Relaxed structures from a DFT study of one CH4 molecule in organosilicate glass (SiCOH) with two methyl groups to three Si (modelled as Si27C18O45H54)

They can include metastable forms, forms that only their symmetry keeps from distorting, and reference structures, such as a clean host or a free molecule. Many lattices were held, and may come from another functional. Learned potentials proposed many of the starting structures, and made any amorphous part.

A cell of the film with one added CH4 (19 C, 58 H, 45 O and 27 Si atoms), relaxed in r2SCAN+rVV10:
149
Lattice="12.0639 -0.3809 0.3076 -0.384 12.4813 -0.1706 0.303 -0.1637 11.7878" pbc="T T T"
O 5.522 1.563 0.294
Si 4.014 2.152 0.253
C 11.869 2.929 0.296
Si 6.609 0.38 0.535
O 8.882 8.793 0.525
O 11.696 11.708 0.54
H 0.421 2.638 0.597
Si 7.474 5.004 0.645
O 2.999 0.971 0.722
O 2.285 7.951 0.717
H 6.215 10.463 0.67
O 0.267 9.606 0.842
H 4.564 11.078 0.852
O 1.15 5.573 0.977
O 8.303 3.651 1.061
Si 11.723 4.592 1.069
C 5.615 11.282 1.082
O 6.012 4.838 1.303
O 8.134 6.336 1.26
O 3.885 3.312 1.387
Si 0.09 11.102 1.435
O 7.786 1.03 1.457
O 3.685 5.933 1.507
Si 2.227 6.599 1.591
Si 8.581 7.806 1.788
Si 4.563 4.661 1.942
O 1.51 11.616 2.027
Si 8.28 2.405 2.103
H 5.741 11.246 2.166
Si 2.612 0.593 2.263
H 10.916 7.339 2.332
O 10.971 4.559 2.517
O 7.316 8.517 2.561
O 9.797 2.201 2.66
O 1.551 1.713 2.792
C 10.022 7.621 2.893
O 11.055 10.747 2.917
H 4.855 1.241 3.091
O 1.85 6.905 3.127
H 4.123 12.015 3.261
C 4.073 0.534 3.39
O 7.343 2.764 3.386
H 10.243 8.559 3.401
Si 10.518 3.387 3.529
O 4.662 4.576 3.564
H 9.842 6.848 3.646
O 5.673 6.966 3.913
Si 6.615 8.288 3.992
H 9.043 0.075 4.079
H 8.378 10.829 4.15
Si 0.767 1.949 4.201
O 11.797 2.802 4.292
O 2.998 8.978 4.342
H 3.776 0.813 4.404
O 5.619 9.517 4.388
Si 10.741 11.357 4.399
Si 1.887 7.791 4.463
C 8.94 11.694 4.521
O 9.392 3.919 4.586
Si 5.497 5.512 4.591
O 0.425 8.404 4.7
O 12.034 0.196 4.834
Si 7.805 3.529 4.758
O 6.962 4.908 4.882
O 7.763 8.1 5.102
H 2.74 3.035 5.157
Si 4.251 9.44 5.284
O 11.198 10.275 5.514
C 1.918 2.432 5.561
H 3.013 11.521 5.606
H 8.639 11.866 5.558
O 2.319 6.856 5.734
H 10.387 1.651 5.931
O 4.681 5.648 5.983
H 4.721 11.758 6.021
H 2.344 1.566 6.079
Si 11.54 8.799 6.077
C 3.881 11.059 6.085
H 7.908 1.529 6.228
H 6.317 2.314 6.208
C 7.399 2.495 6.221
O 10.172 7.936 6.211
H 1.397 3.045 6.302
O 4.433 8.262 6.422
Si 8.58 8.07 6.502
Si 3.704 6.802 6.605
C 10.505 1.756 7.004
H 8.342 5.712 7.058
H 3.644 10.905 7.142
H 7.633 3.024 7.15
O 8.324 9.508 7.226
H 1.22 10.025 7.242
H 11.555 1.617 7.268
H 10.18 2.753 7.301
C 0.368 9.346 7.371
H 9.91 0.995 7.503
C 8.057 6.651 7.541
H 6.974 6.629 7.702
H 0.757 8.385 7.721
H 12.031 5.881 8.195
H 5.582 9.383 8.34
H 5.682 11.151 8.303
C 3.407 6.426 8.374
H 3.065 5.393 8.494
H 8.555 6.704 8.512
H 11.798 9.376 8.469
Si 7.893 10.146 8.65
H 12.112 -0.481 8.747
O 8.63 11.614 8.732
H 2.656 7.086 8.818
C 6.063 10.254 8.798
H 10.958 4.685 8.928
H 4.335 6.535 8.946
H 0.628 5.02 8.963
H 8.488 2.31 9.056
C 11.841 5.309 9.109
H 1.159 12.08 9.177
C 0.545 0.039 9.407
H 10.199 2.22 9.526
H 0.669 1.115 9.573
H 3.921 1.802 9.624
H 1.995 10.146 9.682
C 9.182 1.952 9.819
H 5.772 10.308 9.85
O 8.444 9.191 9.855
H 4.603 3.384 10.043
H 8.612 4.979 10.12
Si 9.001 0.163 10.177
H 7.067 4.118 10.198
H 3.487 9.367 10.218
H 7.113 5.887 10.343
O 10.254 7.327 10.281
C 3.897 2.61 10.363
H 2.894 3.048 10.361
C 7.633 4.96 10.607
Si 11.542 6.376 10.58
O 0.756 7.701 10.612
C 2.572 9.857 10.565
O 10.873 9.855 10.641
H 8.96 2.475 10.755
H 0.584 3.247 10.794
Si 9.686 8.759 10.789
O 7.562 -0.105 10.874
Si 11.215 11.43 10.913
H 2.855 10.767 11.105
O 10.192 -0.251 11.207
Si 1.591 8.691 11.597
H 11.2 2.288 11.94
O 11.209 5.45 11.881

A cell of the film with one added CH4 (19 C, 58 H, 45 O and 27 Si atoms), relaxed in r2SCAN+rVV10:
149
Lattice="12.0639 -0.3809 0.3076 -0.384 12.4813 -0.1706 0.303 -0.1637 11.7878" pbc="T T T"
O 5.513 1.575 0.293
Si 4.004 2.162 0.262
C 11.878 2.924 0.307
Si 6.615 0.403 0.511
O 8.873 8.818 0.531
O 11.698 11.704 0.547
H 0.457 2.65 0.599
Si 7.463 5.008 0.645
H 6.253 10.481 0.615
O 2.995 0.971 0.717
O 2.288 7.945 0.712
O 0.266 9.595 0.839
H 4.592 11.073 0.791
O 1.151 5.573 0.971
C 5.638 11.288 1.032
O 8.312 3.67 1.069
Si 11.723 4.59 1.074
O 8.112 6.359 1.233
O 6.01 4.83 1.321
O 7.786 1.045 1.444
O 3.878 3.305 1.414
Si 0.095 11.091 1.435
O 3.685 5.928 1.519
Si 2.227 6.595 1.591
Si 8.566 7.818 1.783
Si 4.56 4.656 1.961
O 1.522 11.597 2.018
Si 8.284 2.414 2.1
H 5.756 11.241 2.117
Si 2.623 0.575 2.258
H 10.899 7.336 2.325
O 10.979 4.557 2.526
O 7.304 8.526 2.564
O 9.8 2.202 2.655
O 1.566 1.689 2.802
C 10.006 7.617 2.888
O 11.067 10.735 2.922
H 4.883 1.202 3.061
O 1.843 6.903 3.124
H 4.133 11.982 3.246
C 4.095 0.507 3.371
O 7.347 2.764 3.386
H 10.231 8.551 3.404
Si 10.527 3.378 3.532
O 4.663 4.577 3.583
H 9.824 6.839 3.635
O 5.682 6.963 3.925
Si 6.61 8.294 3.998
H 9.049 0.056 4.073
Si 0.776 1.931 4.205
H 8.386 10.811 4.157
O 11.807 2.785 4.287
H 3.81 0.797 4.385
O 2.983 8.971 4.352
O 5.605 9.515 4.392
Si 10.748 11.341 4.403
Si 1.883 7.775 4.468
C 8.947 11.679 4.521
O 9.401 3.907 4.592
Si 5.509 5.51 4.606
O 0.416 8.372 4.717
O 12.041 0.179 4.843
Si 7.812 3.522 4.761
O 6.974 4.904 4.889
O 7.763 8.122 5.105
H 2.72 3.054 5.174
Si 4.239 9.437 5.291
O 11.201 10.255 5.515
C 1.924 2.412 5.567
H 2.99 11.509 5.608
H 8.646 11.858 5.558
O 2.329 6.834 5.728
H 10.379 1.637 5.907
O 4.7 5.648 6.001
H 4.698 11.763 6.012
H 2.385 1.544 6.05
Si 11.537 8.782 6.088
C 3.864 11.059 6.086
H 7.883 1.498 6.193
H 6.313 2.324 6.211
C 7.399 2.477 6.214
O 10.164 7.925 6.228
H 1.391 2.981 6.336
O 4.425 8.262 6.431
Si 8.573 8.086 6.509
Si 3.707 6.795 6.611
C 10.491 1.752 6.979
H 8.261 5.735 7.074
H 3.633 10.911 7.145
H 7.659 2.978 7.151
O 8.339 9.531 7.225
H 1.214 10.023 7.245
H 11.528 1.564 7.258
H 10.211 2.767 7.259
C 0.368 9.339 7.38
H 9.853 1.028 7.481
C 8.018 6.686 7.557
H 6.937 6.705 7.732
H 0.765 8.382 7.733
H 11.983 5.886 8.197
H 5.594 9.414 8.341
H 5.703 11.181 8.273
C 3.395 6.417 8.378
H 3.051 5.384 8.491
H 8.53 6.724 8.522
H 11.797 9.368 8.478
Si 7.906 10.172 8.648
O 8.652 11.636 8.73
H 12.128 -0.483 8.754
H 2.639 7.076 8.816
C 6.076 10.291 8.787
H 10.928 4.681 8.942
H 0.604 5.026 8.952
H 4.317 6.525 8.96
H 8.578 2.36 9.059
C 11.81 5.311 9.111
H 1.169 12.093 9.199
C 0.551 0.045 9.417
H 10.286 2.212 9.519
H 0.667 1.122 9.581
H 3.893 1.854 9.633
H 1.989 10.141 9.678
C 9.262 1.974 9.815
H 5.778 10.365 9.835
O 8.446 9.213 9.856
H 4.595 3.421 10.073
H 8.576 4.995 10.112
Si 9.027 0.19 10.17
H 7.072 4.064 10.215
H 3.48 9.351 10.206
H 7.038 5.836 10.335
O 10.239 7.331 10.299
C 3.883 2.65 10.385
H 2.885 3.099 10.398
C 7.603 4.938 10.608
Si 11.526 6.374 10.587
O 0.748 7.691 10.612
C 2.568 9.846 10.558
O 10.878 9.857 10.642
O 7.571 -0.04 10.843
H 9.059 2.499 10.755
H 0.569 3.245 10.794
Si 9.682 8.771 10.794
Si 11.219 11.431 10.92
H 2.859 10.752 11.101
O 10.193 -0.252 11.217
Si 1.588 8.681 11.593
O 11.201 5.445 11.889
H 11.216 2.263 11.976

A cell of the film (18 C, 54 H, 45 O and 27 Si atoms), relaxed in r2SCAN+rVV10:
144
Lattice="12.0639 -0.3809 0.3076 -0.384 12.4813 -0.1706 0.303 -0.1637 11.7878" pbc="T T T"
H 4.939 11.09 0.217
Si 6.742 0.642 0.323
O 5.478 1.655 0.289
Si 3.97 2.246 0.294
H 10.92 2.494 0.27
C 11.894 2.985 0.337
H 6.666 10.688 0.278
H 0.495 2.702 0.594
O 8.884 8.964 0.607
C 5.908 11.402 0.619
O 11.625 11.816 0.636
Si 7.497 5.07 0.655
O 2.937 1.103 0.822
O 2.261 8.039 0.853
O 0.242 9.709 0.89
O 1.227 5.609 0.993
Si 11.785 4.644 1.124
O 8.109 6.484 1.124
O 8.404 3.806 1.164
O 7.82 1.196 1.408
O 3.887 3.429 1.403
O 6.055 4.906 1.365
Si 0.049 11.194 1.508
O 3.738 6.048 1.603
Si 2.249 6.652 1.672
H 5.863 11.309 1.709
Si 8.566 7.89 1.795
Si 4.597 4.744 1.995
Si 8.34 2.514 2.144
O 1.474 11.702 2.093
H 10.896 7.366 2.324
Si 2.6 0.666 2.361
O 11.088 4.598 2.598
O 7.306 8.542 2.621
O 9.844 2.274 2.73
C 10.004 7.63 2.895
O 1.558 1.741 3.01
O 11.02 10.809 2.994
H 4.853 1.331 3.106
H 4.237 12.059 3.092
O 1.821 6.89 3.209
C 4.134 0.55 3.378
O 7.385 2.82 3.429
H 10.23 8.546 3.443
Si 10.563 3.457 3.611
O 4.685 4.597 3.613
H 9.817 6.83 3.616
O 5.737 6.946 4.01
H 8.923 0.022 4.106
Si 6.649 8.286 4.068
H 8.292 10.778 4.226
H 3.905 0.689 4.437
Si 0.696 1.961 4.377
O 3.036 8.947 4.37
O 11.78 2.859 4.464
Si 1.882 7.807 4.525
O 5.649 9.503 4.483
Si 10.646 11.383 4.475
O 9.407 4.044 4.606
C 8.835 11.663 4.572
Si 5.496 5.501 4.686
O 0.444 8.482 4.746
Si 7.855 3.546 4.819
O 11.855 0.265 4.956
O 6.92 4.847 5.055
O 7.826 8.104 5.149
Si 4.26 9.433 5.34
H 2.469 3.133 5.598
O 11.136 10.301 5.577
H 2.952 11.472 5.623
H 8.524 11.86 5.602
C 1.774 2.317 5.826
O 2.281 6.896 5.822
O 4.63 5.661 6.043
H 4.658 11.792 5.984
H 2.356 1.442 6.13
H 6.685 1.881 6.143
Si 11.547 8.842 6.138
C 3.85 11.065 6.098
C 7.64 2.409 6.246
H 8.434 1.661 6.317
O 10.212 7.93 6.299
O 4.418 8.276 6.502
Si 8.615 8.065 6.565
H 1.163 2.624 6.683
Si 3.673 6.822 6.681
H 7.602 2.977 7.181
H 8.413 5.709 7.178
H 3.644 10.945 7.166
O 8.343 9.5 7.283
H 1.21 10.145 7.281
C 0.391 9.43 7.42
C 8.075 6.656 7.609
H 6.985 6.609 7.71
H 0.825 8.486 7.766
H 5.793 11.186 8.062
H 12.043 6.034 8.28
H 0.246 -0.017 8.52
H 9.069 2.383 8.526
C 3.388 6.444 8.451
H 11.812 9.433 8.525
H 5.587 9.491 8.529
H 10.725 1.769 8.629
H 3.027 5.417 8.572
H 8.514 6.756 8.606
Si 7.93 10.206 8.677
O 8.698 11.65 8.708
C 6.11 10.421 8.777
H 2.656 7.117 8.907
H 10.941 4.838 8.964
H 0.606 5.126 9.011
H 4.325 6.534 9.011
C 9.804 1.937 9.197
C 11.834 5.438 9.174
H 1.272 12.076 9.351
C 0.685 0.096 9.518
H 0.864 1.162 9.696
H 3.758 1.852 9.687
H 2.128 10.144 9.74
H 5.796 10.744 9.772
O 8.438 9.278 9.922
Si 9.199 0.382 9.965
H 10.022 2.663 9.988
H 4.549 3.397 10.036
H 8.615 4.926 10.129
H 6.976 5.576 10.228
H 7.245 3.82 10.329
C 3.811 2.677 10.405
H 2.837 3.175 10.431
O 10.266 7.432 10.409
H 3.587 9.439 10.446
O 7.734 0.584 10.638
C 7.644 4.801 10.616
Si 11.557 6.472 10.671
O 0.78 7.791 10.693
C 2.632 9.919 10.685
O 10.861 9.982 10.68
H 0.532 3.302 10.802
Si 9.689 8.877 10.865
Si 11.237 11.547 10.961
O 10.238 -0.074 11.14
H 2.844 10.863 11.2
Si 1.599 8.776 11.696
O 11.257 5.52 11.964
